Relaxed crystal structures

PtBr2F2 (Cmmm), relaxed in r2SCAN+rVV10:
{"group": "Cmmm", "cell": {"a": 7.078, "b": 7.294, "c": 3.632}, "sites": [["Pt", "2a", 0, 0, 0], ["Br", "4h", 0.2357, 0, 0.5], ["F", "4i", 0, 0.2682, 0]]}

PtBrCl2 (C2/m), relaxed in r2SCAN+rVV10:
{"group": "C2/m", "cell": {"a": 12.047, "b": 6.953, "c": 5.66, "beta": 124.46}, "sites": [["Pt", "2a", 0, 0, 0], ["Pt", "2b", 0, 0.5, 0], ["Br", "4i", 0.2147, 0, 0.0293], ["Cl", "8j", 0.081, 0.2543, 0.3318]]}

Hg4BrF (I4mm), relaxed in r2SCAN+rVV10:
{"group": "I4mm", "cell": {"a": 4.182, "c": 22.013}, "sites": [["Hg", "2a", 0, 0, 0.8227], ["Hg", "2a", 0, 0, 0.942], ["Hg", "2a", 0, 0, 0.0651], ["Hg", "2a", 0, 0, 0.1857], ["F", "2a", 0, 0, 0.7242], ["Br", "2a", 0, 0, 0.3062]]}

Hg2BrF (I4mm), relaxed in r2SCAN+rVV10:
{"group": "I4mm", "cell": {"a": 4.315, "c": 10.91}, "sites": [["Hg", "2a", 0, 0, 0.885], ["Hg", "2a", 0, 0, 0.1192], ["F", "2a", 0, 0, 0.6914], ["Br", "2a", 0, 0, 0.3531]]}

SrBr2F (I4/mmm), relaxed in r2SCAN+rVV10:
{"group": "I4/mmm", "cell": {"a": 4.084, "c": 28.389}, "sites": [["Sr", "4e", 0, 0, 0.2993], ["F", "4d", 0, 0.5, 0.25], ["Br", "4e", 0, 0, 0.0407], ["Br", "4e", 0, 0, 0.1539]]}

Br3F (Cm), relaxed in r2SCAN+rVV10:
{"group": "Cm", "cell": {"a": 4.342, "b": 6.546, "c": 7.419, "beta": 89.48}, "sites": [["Br", "2a", 0, 0, 0], ["Br", "2a", 0.3178, 0, 0.7375], ["Br", "2a", 0.3468, 0, 0.2677], ["F", "2a", 0.6114, 0, 0.4867]]}

NbBr2F2 (Immm), relaxed in r2SCAN+rVV10:
{"group": "Immm", "cell": {"a": 7.855, "b": 7.747, "c": 6.989}, "sites": [["Nb", "4i", 0, 0, 0.2148], ["Br", "4e", 0.2644, 0, 0], ["Br", "4f", 0.2254, 0, 0.5], ["F", "8l", 0, 0.2419, 0.2255]]}

Cs2Br5F (P4mm), relaxed in r2SCAN+rVV10:
{"group": "P4mm", "cell": {"a": 4.426, "c": 15.954}, "sites": [["F", "1a", 0, 0, 0], ["Br", "1a", 0, 0, 0.173], ["Br", "1a", 0, 0, 0.3253], ["Br", "1a", 0, 0, 0.4952], ["Br", "1a", 0, 0, 0.7136], ["Br", "1a", 0, 0, 0.867], ["Cs", "1b", 0.5, 0.5, 0.0356], ["Cs", "1b", 0.5, 0.5, 0.5905]]}

CsBrF (I4/mmm), relaxed in r2SCAN:
{"group": "I4/mmm", "cell": {"a": 4.303, "c": 19.997}, "sites": [["Br", "4e", 0, 0, 0.0597], ["F", "4e", 0, 0, 0.1838], ["Cs", "4e", 0, 0, 0.3302]]}
